Relaxed structures from a DFT study of CH2CCHC(CH2)O adsorbed on Ni/Si-terminated NiSi(010) (axes b < a < c)

They can include metastable forms and reference structures, such as a clean host or a free molecule. Learned potentials proposed many of the starting structures, and made any amorphous part.

A slab (C5H5Ni40OSi40), relaxed in rev-vdW-DF2 with the first 32 atoms held:
91
Lattice="11.2008 0 0 -5.6004 10.3126 0 0 0 22.5" pbc="T T F"
Ni 1.742 0.04 6
Ni 7.342 0.04 6
Si -0.473 0.931 6
Si 5.128 0.931 6
Ni 1.058 2.618 6
Ni 6.659 2.618 6
Si 3.273 3.509 6
Si 8.873 3.509 6
Ni 1.742 5.196 6
Ni 7.343 5.196 6
Si -0.473 6.087 6
Si 5.128 6.087 6
Ni 1.058 7.774 6
Ni 6.659 7.774 6
Si -2.328 8.666 6
Si 3.273 8.666 6
Si 2.328 1.647 7.682
Si 7.928 1.647 7.682
Ni -1.058 2.538 7.682
Ni 4.542 2.538 7.682
Si 0.473 4.225 7.682
Si 6.073 4.225 7.682
Ni -1.742 5.117 7.682
Ni 3.858 5.117 7.682
Si -3.273 6.803 7.682
Si 2.328 6.803 7.682
Ni -1.058 7.695 7.682
Ni 4.542 7.695 7.682
Si 0.473 9.382 7.682
Si 6.073 9.382 7.682
Ni -1.742 10.273 7.682
Ni 3.858 10.273 7.682
Si -0.471 0.943 9.345
Si 5.156 0.953 9.323
Ni 6.667 2.641 9.349
Si 3.271 3.501 9.337
Ni 1.746 5.19 9.337
Si 5.147 6.091 9.342
Si -2.345 8.672 9.337
Si 3.248 8.662 9.326
Ni 1.723 0.048 9.392
Ni 7.345 0.064 9.351
Ni 1.052 2.626 9.364
Si 8.888 3.509 9.366
Ni 7.357 5.192 9.387
Si -0.457 6.088 9.355
Ni 1.059 7.798 9.388
Ni 6.65 7.795 9.36
Si 2.351 1.662 11.026
Ni 4.535 2.522 11.029
Si 0.478 4.202 11.05
Si 6.047 4.171 11.047
Ni 3.864 5.094 10.983
Si -3.202 6.834 10.987
Si 2.341 6.76 11.013
Ni -1.047 7.726 11.02
Ni 4.505 7.689 11.005
Si 0.48 9.433 11.049
Ni -1.733 10.288 10.955
Ni 3.838 10.258 10.967
Si 7.898 1.666 11.071
Ni -1.089 2.516 11.077
Ni -1.685 5.134 11.068
Si 5.982 9.405 11.061
Ni 1.703 0.087 12.528
Ni 7.329 5.267 12.462
Ni 1.075 7.827 12.504
Ni 6.688 7.795 12.491
Ni 1.072 2.622 12.566
Si 8.789 3.568 12.593
Ni 1.746 5.231 12.584
Si 5.209 6.072 12.586
Si -2.404 8.689 12.649
Ni 7.37 0.106 12.666
Si -0.488 0.949 12.748
Si 5.149 0.872 12.65
Si 3.186 3.486 12.67
Si -0.371 6.119 12.677
Si 3.202 8.572 12.697
Ni 6.597 2.655 12.761
C 9.415 0.232 14.009
O 9.077 3.07 14.202
C 4.047 9.097 14.335
H 5.108 8.822 14.408
C 8.254 0.839 14.528
C 7.985 2.272 14.511
C 6.782 2.862 14.905
H 7.645 0.259 15.233
H 6.778 3.922 15.158
H 3.491 8.752 15.219
H 6.008 2.239 15.352

A slab (C5H5Ni40OSi40), relaxed in rev-vdW-DF2 with the first 32 atoms held:
91
Lattice="11.2008 0 0 -5.6004 10.3126 0 0 0 22.5" pbc="T T F"
Ni 1.742 0.04 6
Ni 7.342 0.04 6
Si -0.473 0.931 6
Si 5.128 0.931 6
Ni 1.058 2.618 6
Ni 6.659 2.618 6
Si 3.273 3.509 6
Si 8.873 3.509 6
Ni 1.742 5.196 6
Ni 7.343 5.196 6
Si -0.473 6.087 6
Si 5.128 6.087 6
Ni 1.058 7.774 6
Ni 6.659 7.774 6
Si -2.328 8.666 6
Si 3.273 8.666 6
Si 2.328 1.647 7.682
Si 7.928 1.647 7.682
Ni -1.058 2.538 7.682
Ni 4.542 2.538 7.682
Si 0.473 4.225 7.682
Si 6.073 4.225 7.682
Ni -1.742 5.117 7.682
Ni 3.858 5.117 7.682
Si -3.273 6.803 7.682
Si 2.328 6.803 7.682
Ni -1.058 7.695 7.682
Ni 4.542 7.695 7.682
Si 0.473 9.382 7.682
Si 6.073 9.382 7.682
Ni -1.742 10.273 7.682
Ni 3.858 10.273 7.682
Ni 1.718 0.066 9.332
Si 5.141 0.959 9.322
Si 3.258 3.528 9.346
Si -0.413 6.054 9.305
Si -2.4 8.686 9.269
Ni 7.372 0.05 9.36
Si 10.7 0.917 9.388
Ni 1.034 2.615 9.371
Ni 6.671 2.63 9.37
Si 8.876 3.486 9.367
Ni 1.764 5.213 9.363
Ni 7.331 5.197 9.399
Si 5.113 6.102 9.368
Ni 1.103 7.791 9.377
Ni 6.63 7.793 9.353
Si 3.316 8.691 9.387
Ni -1.053 7.687 10.79
Si 0.39 9.434 10.95
Ni -1.766 10.274 10.918
Si 2.32 1.617 11.033
Ni 4.498 2.548 10.989
Si 0.419 4.215 11.001
Si 6.024 4.22 11.049
Ni -1.731 5.107 10.983
Si -3.22 6.858 10.995
Si 7.952 1.596 11.06
Ni -1.087 2.494 11.096
Ni 3.877 5.147 11.082
Si 2.343 6.813 11.092
Ni 4.532 7.703 11.098
Si -5.038 9.376 11.09
Ni 3.945 10.254 11.203
Ni 1.043 2.647 12.515
Ni 6.593 2.605 12.528
Ni 1.65 5.229 12.542
Ni 7.386 5.257 12.461
Ni 0.896 7.857 12.476
Ni 7.159 0.096 12.555
Si 3.145 3.513 12.611
Si 8.72 3.478 12.643
Ni 6.832 7.856 12.643
Si -2.103 8.533 12.639
Si 5 0.913 12.689
Si -0.495 6.09 12.654
Si 5.283 6.118 12.721
Si 3.04 8.71 12.671
Ni 2.09 0.043 12.787
Si -0.22 0.782 12.802
O 3.751 8.561 14.205
C -5.001 10.113 14.268
C 4.901 7.934 14.499
C 4.792 6.457 14.583
C 6.082 8.667 14.554
C 1.678 0.486 14.846
H 1.712 1.577 14.873
H 3.791 6.133 14.89
H -4.295 8.219 15.125
H 5.575 5.996 15.201
H -3.262 10.283 15.552

A slab (C5H5Ni40OSi40), relaxed in rev-vdW-DF2 with the first 32 atoms held:
91
Lattice="11.2008 0 0 -5.6004 10.3126 0 0 0 22.5" pbc="T T F"
Ni 1.742 0.04 6
Ni 7.342 0.04 6
Si -0.473 0.931 6
Si 5.128 0.931 6
Ni 1.058 2.618 6
Ni 6.659 2.618 6
Si 3.273 3.509 6
Si 8.873 3.509 6
Ni 1.742 5.196 6
Ni 7.343 5.196 6
Si -0.473 6.087 6
Si 5.128 6.087 6
Ni 1.058 7.774 6
Ni 6.659 7.774 6
Si -2.328 8.666 6
Si 3.273 8.666 6
Si 2.328 1.647 7.682
Si 7.928 1.647 7.682
Ni -1.058 2.538 7.682
Ni 4.542 2.538 7.682
Si 0.473 4.225 7.682
Si 6.073 4.225 7.682
Ni -1.742 5.117 7.682
Ni 3.858 5.117 7.682
Si -3.273 6.803 7.682
Si 2.328 6.803 7.682
Ni -1.058 7.695 7.682
Ni 4.542 7.695 7.682
Si 0.473 9.382 7.682
Si 6.073 9.382 7.682
Ni -1.742 10.273 7.682
Ni 3.858 10.273 7.682
Si 5.147 0.894 9.339
Ni 1.027 2.624 9.344
Si 3.189 3.49 9.283
Ni 7.392 5.204 9.345
Si 5.219 6.116 9.257
Si 3.251 8.718 9.319
Ni 1.742 0.053 9.401
Ni 7.333 0.058 9.378
Si -0.476 0.933 9.36
Ni 6.684 2.614 9.379
Si 8.89 3.508 9.36
Ni 1.701 5.211 9.366
Si -0.509 6.088 9.39
Ni 1.016 7.788 9.355
Ni 6.699 7.81 9.365
Si -2.3 8.655 9.395
Ni 3.882 5.138 10.775
Ni 4.52 2.524 10.86
Si 6 4.26 10.933
Si 2.393 6.857 10.924
Ni 4.546 7.712 10.888
Ni -1.07 2.539 11.049
Ni -1.763 10.268 11.047
Si 7.951 1.648 11.097
Si 2.327 1.709 11.077
Si 0.502 4.165 11.082
Ni -1.702 5.083 11.123
Si -3.271 6.746 11.076
Si 0.416 9.338 11.052
Si 6.04 9.408 11.052
Ni 3.899 10.3 11.071
Ni -1.104 7.634 11.19
Ni 1.97 5.262 12.407
Ni 7.326 0.022 12.544
Ni 6.503 2.693 12.467
Ni 1.13 7.76 12.533
Ni 6.543 7.761 12.526
Ni 1.697 0.121 12.558
Si 5.196 0.893 12.625
Si 3.445 3.547 12.599
Ni 7.158 5.226 12.552
Si 4.986 6.035 12.628
Si 3.245 8.596 12.607
Si 8.65 3.508 12.674
Si -0.218 5.956 12.735
Si -2.546 8.654 12.661
Si -0.387 1.066 12.764
Ni 1.214 2.77 12.77
O -0.635 5.189 14.224
C 9.805 1.532 14.324
C 9.545 3.012 14.342
C -0.429 3.862 14.449
C 0.812 3.381 14.819
H 1.589 4.099 15.081
H 8.846 3.303 15.151
H 3.909 9.933 15.223
C 9.337 0.698 15.268
H 0.866 2.395 15.286
H 8.761 1.064 16.125

A slab (C5H5Ni40OSi40), relaxed in rev-vdW-DF2 with the first 32 atoms held:
91
Lattice="11.2008 0 0 -5.6004 10.3126 0 0 0 22.5" pbc="T T F"
Ni 1.742 0.04 6
Ni 7.342 0.04 6
Si -0.473 0.931 6
Si 5.128 0.931 6
Ni 1.058 2.618 6
Ni 6.659 2.618 6
Si 3.273 3.509 6
Si 8.873 3.509 6
Ni 1.742 5.196 6
Ni 7.343 5.196 6
Si -0.473 6.087 6
Si 5.128 6.087 6
Ni 1.058 7.774 6
Ni 6.659 7.774 6
Si -2.328 8.666 6
Si 3.273 8.666 6
Si 2.328 1.647 7.682
Si 7.928 1.647 7.682
Ni -1.058 2.538 7.682
Ni 4.542 2.538 7.682
Si 0.473 4.225 7.682
Si 6.073 4.225 7.682
Ni -1.742 5.117 7.682
Ni 3.858 5.117 7.682
Si -3.273 6.803 7.682
Si 2.328 6.803 7.682
Ni -1.058 7.695 7.682
Ni 4.542 7.695 7.682
Si 0.473 9.382 7.682
Si 6.073 9.382 7.682
Ni -1.742 10.273 7.682
Ni 3.858 10.273 7.682
Si 5.133 0.963 9.34
Si 3.271 3.502 9.35
Si 8.837 3.518 9.322
Ni 1.766 5.206 9.344
Si -0.421 6.1 9.303
Ni 6.627 7.788 9.346
Si -2.388 8.68 9.297
Ni 7.37 0.034 9.353
Ni 1.722 0.051 9.38
Si -0.465 0.892 9.365
Ni 1.063 2.62 9.382
Ni 6.651 2.633 9.364
Ni 7.318 5.219 9.384
Si 5.118 6.099 9.354
Ni 1.094 7.797 9.381
Si 3.313 8.658 9.383
Ni -1.048 2.53 10.945
Ni -1.734 5.156 10.91
Ni -1.092 7.722 10.889
Si 8 1.611 10.995
Si 0.402 4.271 10.974
Ni 3.867 5.093 11.018
Si -3.285 6.879 11.049
Si 0.41 9.413 10.97
Ni -1.75 10.283 10.963
Si 2.355 1.665 11.056
Ni 4.494 2.554 11.079
Si 6.049 4.204 11.05
Si 2.372 6.787 11.062
Ni 4.529 7.65 11.134
Si 6.1 9.277 11.113
Ni 3.909 10.221 11.111
Ni 7.297 0.063 12.496
Ni 6.712 2.599 12.493
Ni 1.039 2.728 12.499
Ni 7.472 5.202 12.456
Ni 1.579 5.289 12.533
Ni 0.997 7.831 12.466
Ni 1.794 0.067 12.556
Si 5.191 0.901 12.627
Si -0.328 0.97 12.593
Si 8.85 3.447 12.607
Si 5.333 5.981 12.641
Si -0.562 6.157 12.641
Si 3.143 3.613 12.749
Si -2.297 8.634 12.659
Ni 6.724 7.793 12.814
Si 3.154 8.675 12.756
C 4.53 5.44 14.252
O 3.915 8.698 14.294
C 4.021 4.044 14.433
H 4.856 3.34 14.592
C 4.865 7.833 14.728
C 6.161 8.258 14.92
H -4.827 9.328 14.915
C 4.357 6.485 15.085
H 3.32 3.951 15.279
H 6.847 7.604 15.461
H 3.775 6.426 16.015

A slab (C5H5Ni40OSi40), relaxed in rev-vdW-DF2 with the first 32 atoms held:
91
Lattice="11.2008 0 0 -5.6004 10.3126 0 0 0 22.5" pbc="T T F"
Ni 1.742 0.04 6
Ni 7.342 0.04 6
Si -0.473 0.931 6
Si 5.128 0.931 6
Ni 1.058 2.618 6
Ni 6.659 2.618 6
Si 3.273 3.509 6
Si 8.873 3.509 6
Ni 1.742 5.196 6
Ni 7.343 5.196 6
Si -0.473 6.087 6
Si 5.128 6.087 6
Ni 1.058 7.774 6
Ni 6.659 7.774 6
Si -2.328 8.666 6
Si 3.273 8.666 6
Si 2.328 1.647 7.682
Si 7.928 1.647 7.682
Ni -1.058 2.538 7.682
Ni 4.542 2.538 7.682
Si 0.473 4.225 7.682
Si 6.073 4.225 7.682
Ni -1.742 5.117 7.682
Ni 3.858 5.117 7.682
Si -3.273 6.803 7.682
Si 2.328 6.803 7.682
Ni -1.058 7.695 7.682
Ni 4.542 7.695 7.682
Si 0.473 9.382 7.682
Si 6.073 9.382 7.682
Ni -1.742 10.273 7.682
Ni 3.858 10.273 7.682
Si -0.443 0.932 9.329
Ni 1.078 2.636 9.342
Si 8.843 3.525 9.311
Ni 7.34 5.208 9.343
Si -0.457 6.12 9.344
Si 5.139 6.078 9.34
Si 3.253 8.661 9.332
Ni 1.759 0.045 9.363
Ni 7.328 0.045 9.391
Si 5.087 0.947 9.38
Ni 6.632 2.623 9.362
Si 3.288 3.499 9.373
Ni 1.758 5.217 9.357
Ni 1.058 7.797 9.382
Ni 6.666 7.778 9.381
Si -2.313 8.675 9.37
Ni -1.05 2.572 10.921
Si 7.984 1.695 10.988
Si 0.48 4.235 11.003
Si 6.055 4.21 11.029
Ni -1.712 5.115 10.97
Ni 3.863 5.106 11.02
Si -3.244 6.78 11.045
Ni 4.526 7.65 10.982
Si 0.418 9.393 11.032
Si 6.011 9.383 10.99
Ni 3.877 10.284 10.994
Si 2.33 1.649 11.055
Ni 4.51 2.525 11.149
Si 2.337 6.834 11.099
Ni -1.097 7.697 11.096
Ni -1.734 10.263 11.121
Ni 1.602 0.103 12.523
Ni 7.442 0.087 12.531
Ni 6.581 7.778 12.468
Ni 1.028 2.675 12.565
Ni 6.757 2.682 12.559
Ni 1.732 5.224 12.573
Ni 7.375 5.184 12.555
Si -0.375 6.053 12.624
Ni 1.021 7.898 12.644
Si 3.348 8.66 12.626
Si 5.339 0.947 12.68
Si -0.508 1.011 12.658
Si 3.176 3.518 12.727
Si 8.912 3.473 12.682
Si 5.225 5.998 12.662
Si -2.557 8.653 12.707
C 1.801 9.222 14.105
O 4.785 0.31 14.177
C 3.159 8.707 14.516
C -0.676 9.336 14.519
C -1.932 8.625 14.619
C 0.593 8.71 14.64
H -1.854 7.589 14.972
H 3.797 9.464 14.995
H 3.172 7.758 15.079
H -2.722 9.185 15.138
H 0.622 7.853 15.328
